Relaxed structures from a DFT study of CNH adsorbed on Si-terminated Mo3Si(110)

They can include metastable forms and reference structures, such as a clean host or a free molecule. Learned potentials proposed many of the starting structures, and made any amorphous part.

A slab (CHMo48NSi24), relaxed in rev-vdW-DF2 with the first 32 atoms held:
75
Lattice="11.9807 0 0 -3.9936 11.2955 0 0 0 22.5" pbc="T T F"
Si 5.99 0 6
Si 9.984 1.412 6
Si 1.997 2.824 6
Si 5.99 4.236 6
Si -1.997 5.648 6
Si 1.997 7.06 6
Si 5.99 8.472 6
Si -1.997 9.884 6
Mo 0.499 0.706 6.865
Mo 3.494 0.706 6.865
Mo -0.499 3.53 6.865
Mo 8.486 3.53 6.865
Mo 4.493 6.354 6.865
Mo 7.488 6.354 6.865
Mo 0.499 9.178 6.865
Mo 3.494 9.178 6.865
Mo 7.987 0.706 7.729
Mo 5.99 2.118 7.729
Mo 3.994 3.53 7.729
Mo 1.997 4.942 7.729
Mo 0 6.354 7.729
Mo -1.997 7.766 7.729
Mo 7.987 9.178 7.729
Mo 5.99 10.589 7.729
Mo 1.498 2.118 8.594
Mo 10.483 2.118 8.594
Mo 6.489 4.942 8.594
Mo 9.485 4.942 8.594
Mo 2.496 7.766 8.594
Mo 5.491 7.766 8.594
Mo -1.498 10.589 8.594
Mo 1.498 10.589 8.594
Si 0.003 0.004 9.439
Si 3.985 1.4 9.433
Si 8.001 2.831 9.442
Si -0.008 4.223 9.433
Si 4.002 5.66 9.432
Si 7.976 7.048 9.435
Si 0.002 8.487 9.442
Si 3.986 9.87 9.435
Mo 9.454 0.61 10.32
Mo 6.553 0.791 10.316
Mo 5.433 3.443 10.316
Mo 2.559 3.619 10.318
Mo 1.435 6.27 10.316
Mo -1.438 6.442 10.316
Mo -2.576 9.116 10.32
Mo 6.548 9.26 10.311
Mo 2.001 0.717 11.161
Mo 0.009 2.124 11.162
Mo 9.989 3.533 11.161
Mo 7.985 4.934 11.159
Mo 5.984 6.346 11.158
Mo 3.989 7.757 11.158
Mo 1.99 9.173 11.159
Mo 0.001 10.595 11.162
Mo 4.45 2.056 12.107
Mo 7.533 2.174 12.113
Mo 0.456 4.881 12.107
Mo 3.544 5.013 12.099
Mo 8.424 7.677 12.068
Mo -0.462 7.828 12.113
Mo 4.43 10.5 12.068
Mo 7.587 10.728 12.265
Si 6.035 0.061 12.685
Si 9.927 1.36 12.686
Si 2.044 2.891 12.69
Si 5.948 4.167 12.688
Si -1.954 5.71 12.685
Si 1.946 6.997 12.688
Si 6.049 8.553 12.67
Si -2.03 9.812 12.687
C 7.579 10.739 14.302
N 7.676 10.757 15.492
H 7.163 10.956 16.339

A slab (CHMo48NSi24), relaxed in rev-vdW-DF2 with the first 32 atoms held:
75
Lattice="11.9807 0 0 -3.9936 11.2955 0 0 0 22.5" pbc="T T F"
Si 5.99 0 6
Si 9.984 1.412 6
Si 1.997 2.824 6
Si 5.99 4.236 6
Si -1.997 5.648 6
Si 1.997 7.06 6
Si 5.99 8.472 6
Si -1.997 9.884 6
Mo 0.499 0.706 6.865
Mo 3.494 0.706 6.865
Mo -0.499 3.53 6.865
Mo 8.486 3.53 6.865
Mo 4.493 6.354 6.865
Mo 7.488 6.354 6.865
Mo 0.499 9.178 6.865
Mo 3.494 9.178 6.865
Mo 7.987 0.706 7.729
Mo 5.99 2.118 7.729
Mo 3.994 3.53 7.729
Mo 1.997 4.942 7.729
Mo 0 6.354 7.729
Mo -1.997 7.766 7.729
Mo 7.987 9.178 7.729
Mo 5.99 10.589 7.729
Mo 1.498 2.118 8.594
Mo 10.483 2.118 8.594
Mo 6.489 4.942 8.594
Mo 9.485 4.942 8.594
Mo 2.496 7.766 8.594
Mo 5.491 7.766 8.594
Mo -1.498 10.589 8.594
Mo 1.498 10.589 8.594
Si 0.007 0.014 9.435
Si 3.992 1.397 9.441
Si 7.998 2.836 9.435
Si -0.008 4.224 9.432
Si 4.003 5.661 9.433
Si 7.973 7.053 9.441
Si 0.009 8.485 9.433
Si 3.99 9.879 9.439
Mo 9.425 0.621 10.312
Mo 6.569 0.767 10.319
Mo 5.432 3.442 10.316
Mo 2.559 3.614 10.316
Mo 1.435 6.266 10.318
Mo -1.439 6.441 10.316
Mo -2.559 9.092 10.316
Mo 6.521 9.273 10.319
Mo 2.005 0.711 11.158
Mo 0.006 2.126 11.157
Mo 9.99 3.538 11.157
Mo 7.989 4.951 11.158
Mo 5.987 6.353 11.162
Mo 3.986 7.761 11.162
Mo 1.994 9.169 11.162
Mo 0.001 10.586 11.161
Mo 4.456 2.055 12.113
Mo 7.548 2.207 12.068
Mo 0.45 4.872 12.098
Mo 3.538 5.003 12.107
Mo 8.44 7.71 12.113
Mo -0.456 7.827 12.107
Mo 7.552 10.676 12.068
Mo 4.4 10.459 12.273
Si 6.024 0.068 12.688
Si 9.927 1.332 12.667
Si 2.049 2.888 12.687
Si 5.947 4.175 12.685
Si -1.954 5.718 12.687
Si 1.951 6.995 12.69
Si 6.043 8.527 12.688
Si -2.04 9.823 12.685
C 4.471 10.564 14.309
N 4.447 10.539 15.503
H 4.8 10.983 16.338

A slab (CHMo48NSi24), relaxed in rev-vdW-DF2 with the first 32 atoms held:
75
Lattice="11.9807 0 0 -3.9936 11.2955 0 0 0 22.5" pbc="T T F"
Si 5.99 0 6
Si 9.984 1.412 6
Si 1.997 2.824 6
Si 5.99 4.236 6
Si -1.997 5.648 6
Si 1.997 7.06 6
Si 5.99 8.472 6
Si -1.997 9.884 6
Mo 0.499 0.706 6.865
Mo 3.494 0.706 6.865
Mo -0.499 3.53 6.865
Mo 8.486 3.53 6.865
Mo 4.493 6.354 6.865
Mo 7.488 6.354 6.865
Mo 0.499 9.178 6.865
Mo 3.494 9.178 6.865
Mo 7.987 0.706 7.729
Mo 5.99 2.118 7.729
Mo 3.994 3.53 7.729
Mo 1.997 4.942 7.729
Mo 0 6.354 7.729
Mo -1.997 7.766 7.729
Mo 7.987 9.178 7.729
Mo 5.99 10.589 7.729
Mo 1.498 2.118 8.594
Mo 10.483 2.118 8.594
Mo 6.489 4.942 8.594
Mo 9.485 4.942 8.594
Mo 2.496 7.766 8.594
Mo 5.491 7.766 8.594
Mo -1.498 10.589 8.594
Mo 1.498 10.589 8.594
Si 0.002 0.013 9.438
Si 3.995 1.396 9.441
Si 7.992 2.83 9.426
Si -0.011 4.233 9.422
Si 4.013 5.658 9.44
Si 7.968 7.05 9.44
Si 0.006 8.476 9.422
Si 3.977 9.873 9.445
Mo 9.386 0.64 10.318
Mo 5.471 3.428 10.328
Mo 2.574 3.616 10.309
Mo 1.442 6.261 10.316
Mo -1.438 6.44 10.316
Mo -2.568 9.088 10.315
Mo 6.507 9.288 10.322
Mo 6.557 0.781 10.353
Mo 0.032 2.148 11.121
Mo 1.987 9.156 11.14
Mo -0.035 10.549 11.132
Mo 2.001 0.699 11.156
Mo 9.98 3.535 11.159
Mo 7.985 4.951 11.168
Mo 5.996 6.366 11.169
Mo 3.985 7.754 11.18
Mo 4.443 2.017 12.092
Mo 0.458 4.873 12.095
Mo 3.539 4.987 12.116
Mo 8.417 7.701 12.104
Mo -0.461 7.825 12.113
Mo 7.545 10.663 12.098
Mo 7.644 2.28 12.231
Mo 4.375 10.574 12.273
Si 10.078 1.357 12.633
Si 2.053 2.883 12.683
Si 5.931 4.172 12.7
Si -1.95 5.72 12.685
Si 1.947 6.994 12.691
Si 6.009 8.566 12.707
Si -2.055 9.807 12.691
Si 1.89 11.266 12.697
C 7.724 0.454 13.724
N 7.629 1.64 14.288
H 6.893 1.835 14.973

A slab (CHMo48NSi24), relaxed in rev-vdW-DF2 with the first 32 atoms held:
75
Lattice="11.9807 0 0 -3.9936 11.2955 0 0 0 22.5" pbc="T T F"
Si 5.99 0 6
Si 9.984 1.412 6
Si 1.997 2.824 6
Si 5.99 4.236 6
Si -1.997 5.648 6
Si 1.997 7.06 6
Si 5.99 8.472 6
Si -1.997 9.884 6
Mo 0.499 0.706 6.865
Mo 3.494 0.706 6.865
Mo -0.499 3.53 6.865
Mo 8.486 3.53 6.865
Mo 4.493 6.354 6.865
Mo 7.488 6.354 6.865
Mo 0.499 9.178 6.865
Mo 3.494 9.178 6.865
Mo 7.987 0.706 7.729
Mo 5.99 2.118 7.729
Mo 3.994 3.53 7.729
Mo 1.997 4.942 7.729
Mo 0 6.354 7.729
Mo -1.997 7.766 7.729
Mo 7.987 9.178 7.729
Mo 5.99 10.589 7.729
Mo 1.498 2.118 8.594
Mo 10.483 2.118 8.594
Mo 6.489 4.942 8.594
Mo 9.485 4.942 8.594
Mo 2.496 7.766 8.594
Mo 5.491 7.766 8.594
Mo -1.498 10.589 8.594
Mo 1.498 10.589 8.594
Si 0.009 0.015 9.44
Si 3.99 1.395 9.442
Si 7.994 2.837 9.436
Si -0.006 4.231 9.413
Si 3.995 5.657 9.444
Si 7.98 7.048 9.439
Si 0.013 8.489 9.443
Si 3.987 9.876 9.431
Mo 9.425 0.618 10.321
Mo 6.553 0.789 10.32
Mo 5.424 3.464 10.317
Mo 2.541 3.58 10.3
Mo 1.449 6.293 10.34
Mo -1.435 6.432 10.314
Mo -2.556 9.098 10.322
Mo 6.553 9.267 10.322
Mo 4.005 7.786 11.147
Mo 1.984 0.7 11.18
Mo 0.003 2.112 11.156
Mo 9.964 3.513 11.162
Mo 7.985 4.945 11.165
Mo 6.005 6.37 11.169
Mo 2.016 9.201 11.175
Mo -0.001 10.592 11.164
Mo 4.447 2.039 12.091
Mo 7.524 2.199 12.1
Mo 0.41 4.779 12.065
Mo 3.557 5.04 12.082
Mo 8.449 7.7 12.109
Mo -0.443 7.841 12.096
Mo 4.448 10.538 12.119
Mo 7.536 10.654 12.113
Si 6.035 0.083 12.698
Si 9.935 1.348 12.69
Si 5.923 4.186 12.703
Si -1.938 5.707 12.692
Si 1.938 7.081 12.746
Si 6.037 8.542 12.694
Si -2.038 9.805 12.696
Si 2.107 2.885 12.799
C 1.799 4.634 13.548
N 2.548 5.757 13.941
H 3.107 5.787 14.802

A slab (CHMo48NSi24), relaxed in rev-vdW-DF2 with the first 32 atoms held:
75
Lattice="11.9807 0 0 -3.9936 11.2955 0 0 0 22.5" pbc="T T F"
Si 5.99 0 6
Si 9.984 1.412 6
Si 1.997 2.824 6
Si 5.99 4.236 6
Si -1.997 5.648 6
Si 1.997 7.06 6
Si 5.99 8.472 6
Si -1.997 9.884 6
Mo 0.499 0.706 6.865
Mo 3.494 0.706 6.865
Mo -0.499 3.53 6.865
Mo 8.486 3.53 6.865
Mo 4.493 6.354 6.865
Mo 7.488 6.354 6.865
Mo 0.499 9.178 6.865
Mo 3.494 9.178 6.865
Mo 7.987 0.706 7.729
Mo 5.99 2.118 7.729
Mo 3.994 3.53 7.729
Mo 1.997 4.942 7.729
Mo 0 6.354 7.729
Mo -1.997 7.766 7.729
Mo 7.987 9.178 7.729
Mo 5.99 10.589 7.729
Mo 1.498 2.118 8.594
Mo 10.483 2.118 8.594
Mo 6.489 4.942 8.594
Mo 9.485 4.942 8.594
Mo 2.496 7.766 8.594
Mo 5.491 7.766 8.594
Mo -1.498 10.589 8.594
Mo 1.498 10.589 8.594
Si 0.009 0.012 9.433
Si 3.991 1.408 9.439
Si 7.995 2.838 9.435
Si -0.002 4.221 9.441
Si 4.005 5.66 9.435
Si 7.979 7.047 9.432
Si 0.009 8.484 9.433
Si 3.98 9.877 9.441
Mo 9.421 0.621 10.316
Mo 6.521 0.802 10.32
Mo 5.433 3.447 10.311
Mo 2.576 3.592 10.32
Mo 1.438 6.266 10.316
Mo -1.435 6.438 10.316
Mo -2.559 9.089 10.318
Mo 6.548 9.265 10.316
Mo 1.994 0.696 11.162
Mo -0.001 2.112 11.16
Mo 9.991 3.534 11.158
Mo 7.992 4.95 11.158
Mo 5.997 6.361 11.158
Mo 3.995 7.774 11.159
Mo 1.992 9.175 11.162
Mo -0.009 10.582 11.161
Mo 7.551 2.206 12.068
Mo 0.461 4.88 12.113
Mo 3.558 5.03 12.068
Mo 8.436 7.695 12.099
Mo -0.455 7.827 12.107
Mo 4.447 10.534 12.113
Mo 7.531 10.651 12.107
Mo 4.396 1.979 12.265
Si 6.046 0.055 12.687
Si 9.94 1.351 12.685
Si 2.026 2.895 12.685
Si 5.934 4.154 12.67
Si -1.946 5.711 12.688
Si 1.955 6.997 12.685
Si 6.033 8.54 12.688
Si -2.044 9.817 12.69
C 4.385 1.99 14.303
N 4.399 1.897 15.494
H 4.068 2.322 16.347
